Relaxed surfaces of HfTiO4 (P2/c)

Miller indices refer to the conventional cell with roughly a = 4.8 Å, b = 5.6 Å, c = 5.0 Å, beta = 91.0°. A slab's termination, or an adsorbate's site, needn't be the most stable one. Unless it was free, the lattice is the bulk crystal's, which may come from another functional.

A (11-1) slab (6 Hf, 24 O and 6 Ti atoms), relaxed in RPBE:
36
Lattice="6.8972 0 0 -3.2215 6.7195 0 0 0 23.3919" pbc="T T F"
O 1.935 4.843 7.654
O 4.408 2.986 7.884
O -0.899 5.309 7.873
O 0.471 2.342 8.349
O 2.742 0.956 8.544
Hf 2.461 3.034 8.577
Ti 0.869 5.953 8.591
Ti -1.083 3.6 8.76
Hf 0.896 0.141 8.89
O 5.659 0.264 9.309
O 4.411 4.975 9.757
O 0.534 4.815 9.988
O 5.516 2.872 10.64
O 2.69 3.039 10.562
O 0.931 0.818 10.831
Hf 5.732 0.988 11.302
Ti 4.082 4.255 11.439
O 3.742 0.404 11.511
O 2.701 5.463 11.88
Ti 2.361 1.612 11.953
Hf 0.711 4.879 12.09
O -1.385 5.049 12.561
O 3.753 2.828 12.829
O 0.927 2.995 12.752
O 5.909 1.052 13.404
O 2.032 0.893 13.635
O 0.783 5.604 14.083
Hf -1.35 5.726 14.502
Ti 0.629 2.267 14.632
Hf 3.982 2.833 14.815
O 3.701 4.911 14.848
Ti 2.353 6.634 14.801
O -0.925 3.525 15.043
O 0.445 0.558 15.519
O 2.035 2.882 15.508
O 4.508 1.024 15.738

A (11-1) slab with H added as an adsorbate (1 H, 6 Hf, 24 O and 6 Ti atoms, net moment 1 μB), relaxed in RPBE with the first 22 atoms held:
37
Lattice="6.8972 0 0 -3.2215 6.7195 0 0 0 23.3919" pbc="T T F"
O 1.935 4.843 6.404
O 4.408 2.986 6.634
O -0.899 5.309 6.623
O 0.471 2.342 7.099
O 2.742 0.956 7.294
Hf 2.461 3.034 7.327
Ti 0.869 5.953 7.341
Ti -1.083 3.6 7.51
Hf 0.896 0.141 7.64
O 5.659 0.264 8.059
O 4.411 4.975 8.507
O 0.534 4.815 8.738
O 2.69 3.039 9.312
O 5.516 2.872 9.39
O 0.931 0.818 9.581
Hf 5.732 0.988 10.052
Ti 4.082 4.255 10.189
O 3.742 0.404 10.261
O 2.701 5.463 10.63
Ti 2.361 1.612 10.703
Hf 0.711 4.879 10.84
O -1.385 5.049 11.311
O 0.947 3.002 11.492
O 3.781 2.807 11.579
O 6.01 1.042 12.156
O 2.032 0.905 12.405
O 0.759 5.607 12.846
Hf -1.342 5.714 13.245
Ti 0.456 2.126 13.286
Hf 3.99 2.83 13.559
O 3.659 4.863 13.584
Ti 2.388 6.629 13.626
O -0.958 3.504 13.791
O 0.514 0.459 14.334
O 4.504 1.036 14.527
O 2.062 2.786 14.525
H 2.009 2.186 15.288

A (11-1) slab with H added as an adsorbate (1 H, 6 Hf, 24 O and 6 Ti atoms, net moment 1 μB), relaxed in RPBE with the first 22 atoms held:
37
Lattice="6.8972 0 0 -3.2215 6.7195 0 0 0 23.3919" pbc="T T F"
O 1.935 4.843 6.404
O 4.408 2.986 6.634
O -0.899 5.309 6.623
O 0.471 2.342 7.099
O 2.742 0.956 7.294
Hf 2.461 3.034 7.327
Ti 0.869 5.953 7.341
Ti -1.083 3.6 7.51
Hf 0.896 0.141 7.64
O 5.659 0.264 8.059
O 4.411 4.975 8.507
O 0.534 4.815 8.738
O 2.69 3.039 9.312
O 5.516 2.872 9.39
O 0.931 0.818 9.581
Hf 5.732 0.988 10.052
Ti 4.082 4.255 10.189
O 3.742 0.404 10.261
O 2.701 5.463 10.63
Ti 2.361 1.612 10.703
Hf 0.711 4.879 10.84
O -1.385 5.049 11.311
O 0.902 3.015 11.485
O 3.748 2.835 11.628
O 6.035 1.01 12.198
O 1.97 0.913 12.466
O 0.765 5.615 12.839
Hf -1.353 5.696 13.22
Ti 0.609 2.351 13.322
Hf 3.888 2.901 13.61
O 3.64 5.038 13.596
Ti 2.255 6.633 13.555
O -1.019 3.622 13.811
O 1.972 2.977 14.326
O 0.42 0.633 14.549
O 4.45 1.089 14.489
H 0.427 0.857 15.492

A (111) slab (6 Hf, 24 O and 6 Ti atoms), relaxed in RPBE:
36
Lattice="7.1474 0 0 3.3545 6.6541 0 0 0 23.5175" pbc="T T F"
O 3.494 5.98 7.579
O 5.869 3.799 7.951
O 7.99 5.648 8.042
O 2.491 3.356 8.477
Ti 7.605 3.995 8.587
Hf 6.021 0.393 8.697
Hf 4.2 4.575 8.729
O 7.638 1.818 8.776
Ti 2.299 1.563 9.281
O 4.311 1.524 9.455
O 5.474 6.278 9.58
O 9.861 5.96 10.258
O 7.381 4.193 10.469
O 4.627 3.942 10.792
O 2.304 2.054 11.052
Ti 4.429 2.197 11.391
Hf 5.991 5.52 11.397
O 6.243 1.724 11.627
O 4.259 0.056 11.891
Hf 7.866 2.914 12.12
Ti 9.428 6.237 12.126
O 4.405 6.38 12.465
O 9.23 4.492 12.726
O 6.475 4.242 13.048
O 3.995 2.474 13.259
O 1.235 2.157 13.938
O 6.19 0.256 14.063
Ti 1.055 0.217 14.237
O 6.219 6.616 14.742
Hf 4.481 1.387 14.82
Hf 2.509 3.859 14.788
Ti 6.251 4.439 14.931
O 4.218 5.078 15.04
O 5.867 2.786 15.476
O 7.988 4.635 15.566
O 3.215 2.454 15.939

A (111) slab with H added as an adsorbate (1 H, 6 Hf, 24 O and 6 Ti atoms, net moment 1 μB), relaxed in RPBE with the first 23 atoms held:
37
Lattice="7.1474 0 0 3.3545 6.6541 0 0 0 23.5175" pbc="T T F"
O 3.494 5.98 6.329
O 5.869 3.799 6.701
O 7.99 5.648 6.792
O 2.491 3.356 7.227
Ti 7.605 3.995 7.337
Hf 6.021 0.393 7.447
O 7.638 1.818 7.526
Hf 4.2 4.575 7.479
Ti 2.299 1.563 8.031
O 4.311 1.524 8.205
O 5.474 6.278 8.33
O 9.861 5.96 9.008
O 7.381 4.193 9.219
O 4.627 3.942 9.542
O 2.304 2.054 9.802
Ti 4.429 2.197 10.141
Hf 5.991 5.52 10.147
O 6.243 1.724 10.377
O 4.259 0.056 10.641
Hf 7.866 2.914 10.87
Ti 9.428 6.237 10.876
O 4.405 6.38 11.215
O 9.23 4.492 11.476
O 6.469 4.236 11.822
O 3.995 2.464 12.054
O 1.296 2.197 12.711
O 6.149 0.269 12.852
Ti 1.076 0.176 13.019
Hf 4.544 1.317 13.522
Hf 2.445 3.892 13.453
O 6.271 6.622 13.643
Ti 6.205 4.456 13.682
O 4.181 5.046 13.842
O 5.773 2.796 14.309
O 7.992 4.611 14.312
O 3.19 2.474 14.88
H 3.779 2.945 15.496

A (111) slab with H added as an adsorbate (1 H, 6 Hf, 24 O and 6 Ti atoms, net moment 1 μB), relaxed in RPBE with the first 23 atoms held:
37
Lattice="7.1474 0 0 3.3545 6.6541 0 0 0 23.5175" pbc="T T F"
O 3.494 5.98 6.329
O 5.869 3.799 6.701
O 7.99 5.648 6.792
O 2.491 3.356 7.227
Ti 7.605 3.995 7.337
Hf 6.021 0.393 7.447
O 7.638 1.818 7.526
Hf 4.2 4.575 7.479
Ti 2.299 1.563 8.031
O 4.311 1.524 8.205
O 5.474 6.278 8.33
O 9.861 5.96 9.008
O 7.381 4.193 9.219
O 4.627 3.942 9.542
O 2.304 2.054 9.802
Ti 4.429 2.197 10.141
Hf 5.991 5.52 10.147
O 6.243 1.724 10.377
O 4.259 0.056 10.641
Hf 7.866 2.914 10.87
Ti 9.428 6.237 10.876
O 4.405 6.38 11.215
O 9.23 4.492 11.476
O 6.464 4.236 11.848
O 3.98 2.484 12.064
O 1.221 2.161 12.701
O 6.118 0.338 12.901
Ti 0.92 0.192 13.008
Hf 4.408 1.303 13.549
Hf 2.518 3.796 13.507
Ti 6.292 4.606 13.646
O 6.258 6.537 13.575
O 4.194 5.055 13.81
O 7.997 4.601 14.311
O 5.805 2.804 14.529
O 3.229 2.439 14.738
H 5.185 3.027 15.251
